Relaxed structures from a DFT study of Cu on In's site in In2O3 (Ia-3); on the In site with 6 O at a mean 2.18 Å

They can include metastable forms, forms that only their symmetry keeps from distorting, and reference structures, such as a clean host or a free molecule. Many lattices were held, and may come from another functional. Learned potentials proposed many of the starting structures, and made any amorphous part.

A supercell with the defect (1 Cu, 63 In and 96 O atoms, net moment 2 μB), relaxed in HSE06:
160
Lattice="0 -10.157 -10.157 0 -10.157 10.157 -10.157 0 10.157" pbc="T T T"
In -2.154 -10.178 -7.655
O -0.963 -11.581 -6.445
O -1.416 -8.815 -6.078
In -2.539 -12.351 -5.089
In -0.002 -10.157 -5.083
In 0 -5.078 -5.078
O -1.421 -13.892 -4.11
O -3.656 -8.814 -4.112
O -4.11 -11.578 -3.736
O -1.347 -11.128 -3.669
O -0.971 -6.502 -3.738
In -0.002 -12.7 -2.887
In -2.194 -15.246 -2.539
In -2.887 -10.159 -2.542
In -2.196 -5.081 -2.543
In -0.022 -17.813 -2.154
In -5.088 -12.696 -2.194
In 0.001 -7.617 -2.193
O -3.735 -14.268 -1.421
O -6.446 -11.122 -1.425
O -1.345 -9.19 -1.423
O -0.97 -13.827 -1.346
O -4.107 -8.74 -1.346
O -0.964 -3.666 -1.35
O -1.425 -16.603 -0.964
O -3.67 -11.504 -0.97
O -1.418 -6.424 -0.969
In -0.001 -15.241 -0.001
In -2.542 -13.043 -0.002
In -7.656 -12.311 -0.022
In -5.084 -10.158 -0.001
In 0 -10.157 0
In -2.54 -7.963 -0.001
In -5.078 -5.079 0
In 0.001 -5.074 0.001
In -2.517 -2.865 -0.013
O -1.337 -1.295 0.884
O -3.645 -16.593 0.971
O -1.423 -11.502 0.967
O -6.49 -8.807 0.964
O -3.655 -6.419 0.971
O -0.884 -18.978 1.296
O -4.112 -13.814 1.343
O -6.08 -11.574 1.342
O -8.865 -11.039 1.334
O -0.967 -8.735 1.345
O -4.099 -3.648 1.338
O -1.346 -14.265 1.417
O -3.733 -9.188 1.418
O -6.428 -6.051 1.421
O -1.342 -4.079 1.416
In -0.001 -12.696 2.194
In -5.077 -7.614 2.195
In -2.883 -15.238 2.537
In -2.194 -10.156 2.539
In -7.293 -10.144 2.516
In -2.879 -5.068 2.535
In -5.089 -12.692 2.878
In -10.146 -7.64 2.865
In -5.075 -2.537 2.883
O -1.338 -16.215 3.647
O -3.721 -0.971 3.645
O -4.107 -16.655 3.735
O -6.422 -14.264 3.658
O -9.186 -13.802 3.721
O -0.969 -11.575 3.733
O -3.738 -11.128 3.654
O -8.807 -9.192 3.666
O -6.051 -8.736 3.73
O -4.104 -6.498 3.734
O -1.343 -6.045 3.656
O -6.423 -4.103 3.66
O -3.66 -13.891 4.103
O -6.51 -11.495 4.098
O -1.417 -8.811 4.108
O -8.736 -6.428 4.106
O -3.658 -3.736 4.107
In -2.535 -17.435 5.068
In -5.077 -15.235 5.08
In -7.62 -13.04 5.076
In -2.544 -12.352 5.076
In -5.078 -10.157 5.078
In -7.613 -7.962 5.081
In -2.537 -7.274 5.081
In -5.08 -5.08 5.077
In 0 -5.079 5.078
In -7.621 -2.878 5.089
In -5.078 0 5.078
O -6.498 -16.579 6.05
O -8.74 -11.503 6.049
O -1.421 -13.886 6.05
O -3.646 -8.819 6.06
O -6.497 -6.423 6.054
O -6.054 -13.817 6.423
O -4.107 -11.578 6.427
O -9.187 -8.738 6.424
O -0.971 -6.512 6.435
O -6.05 -3.659 6.422
O -6.435 -19.344 6.511
O -3.733 -16.211 6.497
O -8.814 -14.27 6.501
O -1.351 -11.121 6.49
O -6.418 -9.186 6.503
O -3.736 -6.05 6.499
O -8.819 -4.099 6.51
In -5.081 -17.777 7.274
In -0.013 -12.673 7.293
In -5.068 -7.621 7.278
In -7.279 -15.247 7.622
In -7.963 -10.158 7.617
In -2.864 -10.171 7.641
In -7.274 -5.076 7.62
In -5.081 -12.701 7.963
O -8.815 -16.237 8.741
O -3.73 -14.264 8.736
O -6.423 -11.126 8.739
O -8.811 -6.049 8.74
O -6.058 -16.666 8.819
O -9.19 -11.58 8.812
O -1.293 -9.275 8.823
O -4.075 -8.739 8.815
O -6.044 -6.501 8.814
O -9.276 -1.333 8.864
O -6.503 -13.895 9.187
O -3.666 -11.507 9.193
O -8.734 -8.812 9.19
O -6.511 -3.721 9.187
O -8.822 -19.02 9.274
In -7.64 -17.45 10.169
In -7.617 -12.351 10.158
In -5.074 -10.156 10.158
Cu -0.001 -10.156 10.155
In -2.5 -8.002 10.18
In -7.615 -7.27 10.159
In -5.078 -5.079 10.157
O -8.739 -13.891 11.127
O -6.487 -8.81 11.127
O -8.733 -3.712 11.121
O -9.193 -16.648 11.507
O -6.049 -11.573 11.503
O -9.186 -6.488 11.503
O -8.812 -11.124 11.579
O -3.712 -9.193 11.582
O -6.422 -6.046 11.579
In -10.136 -2.502 12.311
In -5.069 -7.618 12.352
In -7.961 -15.232 12.7
In -7.271 -10.155 12.7
In -7.963 -5.068 12.696
In -10.155 -7.615 13.043
O -8.811 -9.186 13.826
O -9.186 -13.811 13.895
O -6.047 -8.735 13.893
O -6.501 -11.499 14.269
O -8.736 -6.421 14.267
In -10.156 -10.156 15.24
In -7.618 -7.963 15.245
O -8.74 -11.499 16.237
O -9.194 -8.732 16.602
In -8.002 -10.134 17.812
